Relaxed surfaces of PtGa (P63/mmc)

Miller indices refer to the conventional cell with roughly a = 3.8 Å, c = 5.4 Å. A slab's termination, or an adsorbate's site, needn't be the most stable one. Unless it was free, the lattice is the bulk crystal's, which may come from another functional.

A (10-10) slab with H added as an adsorbate (Ga12HPt12), relaxed in RPBE with the first 14 atoms held:
25
Lattice="3.8508 5.5504 0 -3.8508 5.5504 0 0 0 23.113" pbc="T T F"
Ga 0 4.163 6.188
Ga 0 9.713 6.188
Pt -1.925 5.576 7.002
Pt 1.925 5.576 7.002
Pt -1.925 8.3 7.002
Pt 1.925 8.3 7.002
Ga 0 1.388 8.077
Ga 0 6.938 8.077
Ga -1.925 4.163 9.176
Ga 1.925 4.163 9.176
Pt 0 0 10.306
Pt 0 2.775 10.306
Pt 0 5.55 10.306
Pt 0 8.326 10.306
Ga -1.926 6.914 11.438
Ga 1.926 6.961 11.438
Ga 0.004 4.163 12.526
Ga -0.005 9.712 12.528
Pt 1.923 2.787 13.58
Pt 1.926 5.537 13.58
Pt -1.924 2.787 13.728
Pt -1.926 5.537 13.729
Ga 0 1.386 14.496
Ga 0 6.938 14.489
H -1.915 4.162 14.831

A (10-10) slab with H added as an adsorbate (Ga12HPt12), relaxed in RPBE with the first 14 atoms held:
25
Lattice="3.8508 5.5504 0 -3.8508 5.5504 0 0 0 23.113" pbc="T T F"
Ga 0 4.163 6.188
Ga 0 9.713 6.188
Pt -1.925 5.576 7.002
Pt 1.925 5.576 7.002
Pt -1.925 8.3 7.002
Pt 1.925 8.3 7.002
Ga 0 1.388 8.077
Ga 0 6.938 8.077
Ga -1.925 4.163 9.176
Ga 1.925 4.163 9.176
Pt 0 0 10.306
Pt 0 2.775 10.306
Pt 0 5.55 10.306
Pt 0 8.326 10.306
Ga -1.946 6.938 11.409
Ga 1.946 6.938 11.409
Ga 0 4.276 12.555
Ga 0 9.6 12.555
Pt -1.796 2.782 13.568
Pt 1.796 2.782 13.568
Pt -2.055 5.544 13.568
Pt 2.055 5.544 13.568
Ga 0 6.938 14.204
Ga 0 1.388 14.847
H 0 1.388 16.429
